Relaxed point defects in YThMn4Ge4 (P4/mmm)

Each is one defect in a periodic cell, named by the atoms that it adds and removes. Nearby atoms may have rearranged, and its site needn't be the most stable one. Unless it was free, the lattice is the bulk crystal's, which may come from another functional.

One Y vacancy (Ge40Mn40Th10Y9), relaxed in r2SCAN:
99
Lattice="-4.1145 -8.2289 0 8.2289 -4.1145 0 -12.3434 -8.2289 21.8183" pbc="T T T"
Y 4.118 -8.253 0
Y -0.023 -8.233 0
Y -0.004 -4.091 0
Y 4.137 -4.112 0
Ge 2.069 -10.295 1.24
Ge -2.066 -6.181 1.239
Ge 6.183 -6.16 1.239
Ge 2.048 -2.047 1.239
Ge 2.058 -6.171 1.251
Mn 2.054 -12.343 2.676
Mn 0.001 -10.286 2.667
Mn 4.115 -10.283 2.675
Mn -2.053 -8.229 2.676
Mn 2.057 -8.234 2.672
Mn -0.004 -6.171 2.671
Mn 4.12 -6.172 2.671
Mn -2.057 -4.114 2.668
Mn 2.058 -4.11 2.672
Mn 0.001 -2.061 2.675
Ge -4.115 -8.23 4.144
Ge -0.007 -12.343 4.156
Ge 0.006 -8.231 4.156
Ge 4.115 -8.223 4.156
Ge -0.002 -4.122 4.156
Th -6.171 -10.285 5.452
Th -2.059 -10.286 5.452
Th 2.059 -10.287 5.452
Th -2.057 -6.173 5.452
Th 2.057 -6.172 5.453
Ge -4.114 -8.229 6.75
Ge -4.114 -12.342 6.756
Ge 0.002 -12.343 6.756
Ge 0 -8.229 6.756
Ge -4.114 -4.115 6.756
Mn -6.172 -12.343 8.232
Mn -2.057 -12.343 8.232
Mn -8.229 -10.287 8.233
Mn -4.115 -10.284 8.233
Mn 0 -10.286 8.233
Mn -6.169 -8.228 8.232
Mn -2.06 -8.229 8.231
Mn 2.057 -8.229 8.232
Mn -4.115 -6.175 8.232
Mn -0.001 -6.172 8.233
Ge -2.058 -14.401 9.656
Ge -6.173 -10.286 9.656
Ge -2.058 -10.286 9.656
Ge -6.172 -6.172 9.657
Ge -2.058 -6.172 9.656
Y -8.229 -12.344 10.909
Y -4.114 -12.343 10.91
Y -8.229 -8.228 10.909
Y -4.115 -8.229 10.908
Y 0 -8.228 10.909
Ge -6.171 -14.399 12.162
Ge -2.057 -14.399 12.162
Ge -6.171 -10.285 12.162
Ge -2.056 -10.285 12.163
Ge -6.171 -6.17 12.163
Mn -8.228 -14.4 13.586
Mn -4.114 -14.397 13.586
Mn -10.286 -12.342 13.587
Mn -6.169 -12.342 13.587
Mn -2.06 -12.343 13.587
Mn -8.229 -10.285 13.586
Mn -4.114 -10.288 13.586
Mn 0 -10.285 13.586
Mn -6.172 -8.229 13.587
Mn -2.057 -8.228 13.587
Ge -4.115 -16.456 15.062
Ge -8.228 -12.343 15.062
Ge -4.115 -12.343 15.069
Ge -8.231 -8.229 15.062
Ge -4.115 -8.23 15.062
Th -10.286 -14.401 16.365
Th -6.171 -14.399 16.366
Th -10.287 -10.285 16.367
Th -6.17 -10.287 16.366
Th -2.058 -10.287 16.366
Ge -8.227 -16.451 17.663
Ge -12.344 -12.35 17.662
Ge -8.235 -12.342 17.662
Ge -4.114 -12.343 17.675
Ge -8.222 -8.23 17.662
Mn -8.23 -18.512 19.144
Mn -10.287 -16.463 19.146
Mn -6.172 -16.459 19.15
Mn -12.349 -14.401 19.146
Mn -8.225 -14.402 19.147
Mn -10.286 -12.34 19.146
Mn -6.176 -12.345 19.144
Mn -12.344 -10.29 19.144
Mn -10.283 -8.23 19.143
Mn -8.23 -10.287 19.15
Ge -10.277 -18.526 20.579
Ge -14.412 -14.413 20.579
Ge -10.287 -14.402 20.567
Ge -6.163 -14.392 20.579
Ge -10.297 -10.278 20.579

One Th vacancy (Ge40Mn40Th9Y10), relaxed in r2SCAN:
99
Lattice="-4.1145 -8.2289 0 8.2289 -4.1145 0 -12.3434 -8.2289 21.8183" pbc="T T T"
Y -4.112 -8.229 0.014
Y 0 -8.227 0.014
Y 4.114 -8.231 0.014
Y -0.003 -4.115 0.014
Y 4.114 -4.114 0.006
Ge 2.059 -10.288 1.254
Ge -2.056 -6.171 1.274
Ge 2.057 -6.169 1.253
Ge 6.17 -6.172 1.253
Ge 2.06 -2.056 1.254
Mn 2.056 -12.348 2.679
Mn 0.005 -10.286 2.678
Mn 4.11 -10.283 2.703
Mn -2.06 -8.233 2.704
Mn 2.057 -8.229 2.679
Mn 0.005 -6.174 2.703
Mn 4.109 -6.169 2.677
Mn -2.055 -4.109 2.703
Mn 2.058 -4.11 2.679
Mn 0 -2.057 2.678
Ge -0.001 -12.343 4.165
Ge -4.113 -8.224 4.162
Ge -0.006 -8.226 4.163
Ge 4.12 -8.231 4.162
Ge -0.003 -4.12 4.162
Th -6.172 -10.292 5.455
Th -2.057 -10.28 5.455
Th 2.062 -10.286 5.455
Th 2.052 -6.171 5.455
Ge -4.116 -12.349 6.747
Ge 0.001 -12.344 6.744
Ge -4.111 -8.223 6.747
Ge -0.005 -8.227 6.747
Ge -4.109 -4.117 6.747
Mn -6.169 -12.34 8.205
Mn -2.056 -12.339 8.23
Mn -8.234 -10.286 8.231
Mn -4.115 -10.287 8.231
Mn 0.005 -10.289 8.232
Mn -6.172 -8.234 8.231
Mn -2.06 -8.234 8.206
Mn 2.057 -8.229 8.23
Mn -4.12 -6.17 8.206
Mn 0.004 -6.175 8.206
Ge -2.058 -6.173 9.635
Ge -2.059 -14.399 9.656
Ge -6.174 -10.288 9.655
Ge -2.056 -10.286 9.656
Ge -6.171 -6.174 9.656
Y -8.229 -12.346 10.895
Y -4.117 -12.344 10.895
Y 0 -12.344 10.903
Y -4.111 -8.229 10.896
Y 0 -8.227 10.895
Ge -6.171 -14.4 12.135
Ge -2.059 -14.398 12.161
Ge -6.172 -10.288 12.161
Ge -2.055 -10.283 12.162
Ge -6.168 -6.172 12.162
Mn -8.222 -14.401 13.58
Mn -4.12 -14.4 13.58
Mn -10.286 -12.343 13.585
Mn -6.172 -12.35 13.58
Mn -2.057 -12.342 13.586
Mn -8.23 -10.285 13.585
Mn -4.114 -10.286 13.583
Mn 0.002 -10.286 13.585
Mn -6.172 -8.231 13.586
Mn -2.056 -8.222 13.581
Ge -4.116 -16.456 15.062
Ge -8.228 -12.345 15.061
Ge -4.117 -12.345 15.062
Ge -8.23 -8.229 15.065
Ge -4.113 -8.228 15.062
Th -10.286 -14.401 16.364
Th -6.172 -14.401 16.367
Th -10.287 -10.286 16.364
Th -6.171 -10.286 16.363
Th -2.057 -10.286 16.361
Ge -8.228 -16.459 17.665
Ge -12.345 -12.344 17.665
Ge -8.228 -12.343 17.663
Ge -4.112 -12.342 17.665
Ge -8.23 -8.227 17.666
Mn -8.223 -18.516 19.147
Mn -10.286 -16.458 19.143
Mn -6.173 -16.465 19.147
Mn -12.351 -14.4 19.147
Mn -8.231 -14.401 19.142
Mn -10.286 -12.342 19.141
Mn -6.172 -12.345 19.141
Mn -12.344 -10.287 19.144
Mn -8.228 -10.287 19.142
Mn -10.286 -8.222 19.147
Ge -10.284 -18.517 20.566
Ge -14.401 -14.401 20.593
Ge -10.29 -14.4 20.566
Ge -6.174 -14.403 20.566
Ge -10.285 -10.284 20.566

One Mn vacancy (Ge40Mn39Th10Y10, net moment 4.2 μB), relaxed in r2SCAN:
99
Lattice="-4.1145 -8.2289 0 8.2289 -4.1145 0 -12.3434 -8.2289 21.8183" pbc="T T T"
Y -4.114 -8.211 0.044
Y 0.001 -8.23 0.025
Y 4.114 -8.247 0.043
Y -0.009 -4.12 0.018
Y 4.124 -4.11 0.017
Ge 6.173 -6.172 1.249
Ge 2.05 -6.16 1.257
Ge 2.067 -2.069 1.258
Ge 2.203 -10.285 1.356
Ge -2.2 -6.173 1.355
Mn 2.035 -12.372 2.682
Mn 0.045 -10.291 2.655
Mn -2.033 -8.26 2.68
Mn 2.034 -8.198 2.68
Mn -0.043 -6.167 2.656
Mn 4.11 -6.205 2.693
Mn -2.035 -4.088 2.681
Mn 2.057 -4.115 2.682
Mn 0.006 -2.024 2.694
Ge 4.114 -8.316 4.094
Ge -4.114 -8.144 4.094
Ge -0.01 -12.348 4.151
Ge 0 -8.23 4.155
Ge 0.009 -4.111 4.151
Th -6.171 -10.287 5.439
Th -2.063 -10.283 5.445
Th 2.069 -10.287 5.415
Th -2.069 -6.171 5.415
Th 2.063 -6.175 5.446
Ge -4.117 -12.343 6.75
Ge -4.113 -8.235 6.713
Ge 0 -8.229 6.749
Ge -4.114 -4.108 6.713
Ge 0.004 -12.343 6.75
Mn -6.184 -12.344 8.217
Mn -2.057 -12.342 8.224
Mn -8.23 -10.293 8.223
Mn -4.114 -10.28 8.223
Mn 0.002 -10.286 8.226
Mn -6.159 -8.228 8.218
Mn -2.067 -8.227 8.219
Mn 2.067 -8.23 8.218
Mn -4.115 -6.173 8.195
Mn -0.003 -6.173 8.227
Ge -2.058 -14.402 9.65
Ge -6.173 -10.287 9.649
Ge -6.165 -6.172 9.646
Ge -2.065 -6.171 9.647
Ge -2.058 -10.285 9.651
Y -8.229 -12.343 10.905
Y -4.116 -12.342 10.903
Y 0.001 -12.343 10.903
Y -4.115 -8.228 10.905
Y -0.001 -8.229 10.901
Ge -6.173 -14.399 12.158
Ge -2.058 -14.399 12.162
Ge -6.172 -10.285 12.162
Ge -2.057 -10.285 12.164
Ge -6.17 -6.171 12.158
Mn -8.229 -14.401 13.592
Mn -4.116 -14.399 13.59
Mn -10.287 -12.344 13.59
Mn -6.172 -12.345 13.591
Mn -2.059 -12.344 13.591
Mn -8.23 -10.286 13.589
Mn -4.115 -10.286 13.592
Mn 0.003 -10.285 13.589
Mn -6.17 -8.227 13.59
Mn -2.057 -8.226 13.59
Ge -4.114 -16.457 15.071
Ge -8.23 -12.345 15.071
Ge -4.116 -12.344 15.075
Ge -8.229 -8.229 15.07
Ge -4.114 -8.229 15.074
Th -10.288 -14.402 16.377
Th -6.172 -14.401 16.379
Th -10.285 -10.285 16.376
Th -6.173 -10.286 16.374
Th -2.056 -10.286 16.374
Ge -8.231 -16.463 17.683
Ge -12.346 -12.344 17.678
Ge -8.226 -12.343 17.677
Ge -4.113 -12.337 17.683
Ge -8.229 -8.229 17.677
Mn -8.229 -18.516 19.182
Mn -10.29 -16.477 19.164
Mn -6.173 -16.478 19.163
Mn -12.356 -14.403 19.155
Mn -8.231 -14.403 19.154
Mn -10.286 -12.344 19.152
Mn -6.171 -12.325 19.163
Mn -12.341 -10.285 19.154
Mn -8.217 -10.286 19.155
Mn -10.283 -8.21 19.165
Ge -10.298 -18.515 20.642
Ge -14.39 -14.402 20.642
Ge -10.29 -14.406 20.571
Ge -6.172 -14.402 20.566
Ge -10.283 -10.283 20.571

One Ge vacancy (Ge39Mn40Th10Y10), relaxed in r2SCAN:
99
Lattice="-4.1145 -8.2289 0 8.2289 -4.1145 0 -12.3434 -8.2289 21.8183" pbc="T T T"
Ge 2.121 -10.294 1.265
Ge 1.995 -6.162 1.264
Ge 6.164 -6.236 1.264
Ge 2.066 -1.992 1.265
Mn -2.054 -8.065 2.616
Mn -3.955 -6.173 2.617
Mn -0.159 -6.169 2.616
Mn -2.059 -4.279 2.616
Mn 2.062 -12.368 2.665
Mn 0.023 -10.281 2.664
Mn 2.058 -8.229 2.671
Mn 4.092 -6.176 2.664
Mn 2.053 -4.091 2.665
Mn 0 -2.056 2.671
Ge 0 -12.343 4.137
Ge -4.11 -8.227 4.134
Ge -0.002 -8.224 4.134
Ge 4.116 -8.233 4.135
Ge -0.005 -4.116 4.134
Th -6.173 -10.29 5.444
Th -2.056 -10.282 5.444
Th 2.061 -10.287 5.445
Th -2.057 -6.172 5.428
Th 2.054 -6.17 5.444
Ge -4.112 -12.342 6.744
Ge 0 -12.343 6.747
Ge -4.117 -8.23 6.743
Ge 0.001 -8.231 6.743
Ge -4.115 -4.112 6.744
Mn -6.171 -12.341 8.225
Mn -2.057 -12.343 8.23
Mn -8.228 -10.287 8.23
Mn -4.114 -10.286 8.227
Mn -0.002 -10.286 8.23
Mn -6.172 -8.229 8.23
Mn -2.058 -8.232 8.225
Mn 2.057 -8.229 8.226
Mn -4.117 -6.172 8.226
Mn 0.002 -6.173 8.226
Ge -2.057 -14.402 9.657
Ge -6.171 -10.287 9.658
Ge -2.059 -10.287 9.66
Ge -6.172 -6.17 9.657
Ge -2.057 -6.172 9.652
Y -8.228 -12.344 10.911
Y -4.114 -12.344 10.912
Y -8.229 -8.228 10.914
Y -4.115 -8.228 10.912
Y -0.001 -8.229 10.912
Ge -6.171 -14.399 12.164
Ge -2.057 -14.4 12.168
Ge -6.172 -10.286 12.169
Ge -2.058 -10.285 12.173
Ge -6.171 -6.171 12.168
Mn -8.227 -14.401 13.596
Mn -4.115 -14.401 13.598
Mn -10.287 -12.344 13.597
Mn -6.171 -12.345 13.596
Mn -2.058 -12.346 13.598
Mn -8.229 -10.285 13.596
Mn -4.117 -10.285 13.598
Mn 0.002 -10.287 13.597
Mn -6.172 -8.229 13.6
Mn -2.056 -8.225 13.597
Ge -4.114 -16.46 15.079
Ge -8.229 -12.343 15.075
Ge -4.116 -12.343 15.079
Ge -8.23 -8.23 15.079
Ge -4.113 -8.228 15.079
Th -10.288 -14.402 16.381
Th -6.17 -14.403 16.381
Th -10.288 -10.284 16.381
Th -6.17 -10.285 16.381
Th -2.057 -10.286 16.374
Ge -8.222 -16.467 17.689
Ge -12.353 -12.351 17.689
Ge -8.229 -12.344 17.676
Ge -4.105 -12.336 17.689
Ge -8.236 -8.219 17.69
Mn -10.286 -16.458 19.148
Mn -8.233 -14.403 19.147
Mn -10.288 -12.339 19.146
Mn -6.17 -12.348 19.146
Mn -12.344 -10.287 19.148
Mn -8.226 -10.285 19.146
Mn -8.152 -18.518 19.201
Mn -6.174 -16.535 19.2
Mn -12.42 -14.399 19.201
Mn -10.284 -8.152 19.201
Ge -10.277 -18.521 20.562
Ge -10.297 -14.396 20.562
Ge -6.177 -14.411 20.562
Ge -10.281 -10.276 20.562
Ge -14.4 -14.401 20.892
Y -12.31 -16.484 21.796
Y -8.262 -16.432 21.795
Y -4.142 -12.377 21.795
Y -12.317 -12.31 21.796
Y -8.229 -12.344 21.813
